Relaxed structures: Fd-3m ZrMo2(100) on P4/nmm ZrSiSe(001)

1 cell of ZrMo2(100) on 2 of ZrSiSe(001), with [01-1] along [110]; the film is strained by −4.9% and −4.9% in the plane and +5.0% along its normal. The learned potential PET-MAD placed the film on the substrate, for up to three pairs of terminations. DFT then relaxed up to 6 Å on each side of the interface, with the rest of the substrate held and the rest of the film rigid, and the same atoms of each slab alone.

The interface (14 Mo, 8 Se, 8 Si and 15 Zr atoms), relaxed in r2SCAN+rVV10:
45
Lattice="3.6095 3.6095 0 -3.6095 3.6095 0 0 0 43.2" pbc="T T F"
Se -1.807 3.612 6.878
Se 1.802 3.612 6.878
Zr -0.002 1.806 8.007
Zr -0.002 5.416 8.007
Si 1.801 1.804 10.152
Si -0.002 3.61 10.152
Si 3.607 3.61 10.152
Si 1.801 5.413 10.152
Zr -1.805 3.61 12.304
Zr 1.805 3.61 12.304
Se 0 1.805 13.338
Se 0 5.414 13.338
Se -1.805 3.61 15.501
Se 1.805 3.61 15.501
Zr 0 1.805 16.535
Zr 0 5.414 16.535
Si -0.002 3.611 18.686
Si -1.802 5.416 18.694
Si 1.802 5.414 18.686
Si -0.003 7.215 18.694
Zr -1.773 3.575 20.817
Zr 1.777 3.635 20.829
Se 0.027 1.774 21.869
Se -0.053 5.464 21.973
Mo 0.134 3.518 23.795
Mo 1.891 5.275 23.794
Zr -0.832 6.242 24.722
Mo -1.745 3.545 25.741
Mo 0.059 1.741 25.774
Zr 0.957 4.452 26.752
Mo -1.739 5.352 27.758
Mo 0.058 7.148 27.757
Zr -0.842 2.641 28.756
Mo 1.866 3.542 29.77
Mo 0.063 5.347 29.77
Zr -2.645 4.445 30.765
Mo 0.063 3.544 31.749
Mo 1.865 5.343 31.743
Zr -0.835 6.253 32.736
Mo 0.071 1.739 33.716
Mo -1.739 3.547 33.715
Zr 0.967 4.442 34.677
Mo -1.697 5.389 35.721
Mo 0.03 7.114 35.687
Zr -0.839 2.645 36.488

The strained slab of Fd-3m ZrMo2(100) alone (14 Mo and 7 Zr atoms), relaxed in r2SCAN+rVV10:
21
Lattice="3.6095 3.6095 0 -3.6095 3.6095 0 0 0 25.6" pbc="T T F"
Mo 1.724 5.223 6.425
Mo 0.17 3.672 6.467
Zr -0.855 6.255 7.377
Mo 0.054 1.729 8.318
Mo -1.772 3.554 8.318
Zr 0.947 4.447 9.358
Mo -1.759 5.351 10.347
Mo 0.046 7.156 10.343
Zr -0.858 2.642 11.345
Mo 1.849 3.545 12.363
Mo 0.046 5.35 12.364
Zr -2.662 4.448 13.359
Mo 0.046 3.547 14.342
Mo 1.848 5.346 14.337
Zr -0.852 6.255 15.33
Mo 0.054 1.742 16.31
Mo -1.756 3.55 16.309
Zr 0.95 4.445 17.27
Mo -1.714 5.392 18.314
Mo 0.013 7.116 18.281
Zr -0.855 2.648 19.082

The interface (14 Mo, 8 Se, 8 Si and 15 Zr atoms), relaxed in r2SCAN+rVV10:
45
Lattice="3.6095 3.6095 0 -3.6095 3.6095 0 0 0 43.2" pbc="T T F"
Se -1.807 3.612 6.92
Se 1.802 3.612 6.92
Zr -0.002 1.806 8.05
Zr -0.002 5.416 8.05
Si 1.801 1.804 10.194
Si -0.002 3.61 10.194
Si 3.607 3.61 10.194
Si 1.801 5.413 10.194
Zr -1.805 3.61 12.346
Zr 1.805 3.61 12.346
Se 0 1.805 13.38
Se 0 5.414 13.38
Se -1.805 3.61 15.543
Se 1.805 3.61 15.543
Zr 0 1.805 16.578
Zr 0 5.414 16.578
Si -1.804 1.805 18.732
Si 1.806 1.805 18.736
Si -3.608 3.609 18.735
Si 0.002 3.61 18.738
Zr -1.81 3.602 20.862
Zr 1.816 3.618 20.863
Se -0.029 1.882 21.991
Se 0.035 5.338 22
Zr -3.591 3.616 23.893
Mo -0.798 2.765 24.418
Mo 0.833 4.468 24.435
Zr -1.786 5.422 25.661
Mo -0.899 0.931 26.559
Mo -2.671 2.698 26.561
Zr 0.02 3.618 27.517
Mo -2.69 4.512 28.57
Mo -0.88 6.332 28.572
Zr -1.784 1.813 29.558
Mo 0.921 2.715 30.555
Mo -0.882 4.52 30.555
Zr -3.588 3.619 31.537
Mo -0.879 2.719 32.535
Mo 0.925 4.521 32.536
Zr -1.78 5.428 33.522
Mo -0.876 0.91 34.522
Mo -2.686 2.719 34.524
Zr 0.025 3.625 35.486
Mo -2.581 4.629 36.375
Mo -0.993 6.217 36.397

The strained slab of Fd-3m ZrMo2(100) alone (14 Mo and 7 Zr atoms), relaxed in r2SCAN+rVV10:
21
Lattice="3.6095 3.6095 0 -3.6095 3.6095 0 0 0 25.6" pbc="T T F"
Zr -3.587 3.61 6.441
Mo -0.846 2.744 7.201
Mo 0.894 4.485 7.202
Zr -1.782 5.418 8.262
Mo -0.888 0.915 9.238
Mo -2.677 2.704 9.238
Zr 0.023 3.615 10.204
Mo -2.688 4.514 11.236
Mo -0.877 6.325 11.237
Zr -1.782 1.811 12.24
Mo 0.923 2.712 13.237
Mo -0.88 4.517 13.237
Zr -3.586 3.616 14.219
Mo -0.877 2.716 15.217
Mo 0.927 4.519 15.218
Zr -1.778 5.425 16.204
Mo -0.874 0.907 17.204
Mo -2.684 2.717 17.206
Zr 0.027 3.622 18.169
Mo -2.579 4.626 19.057
Mo -0.992 6.214 19.079
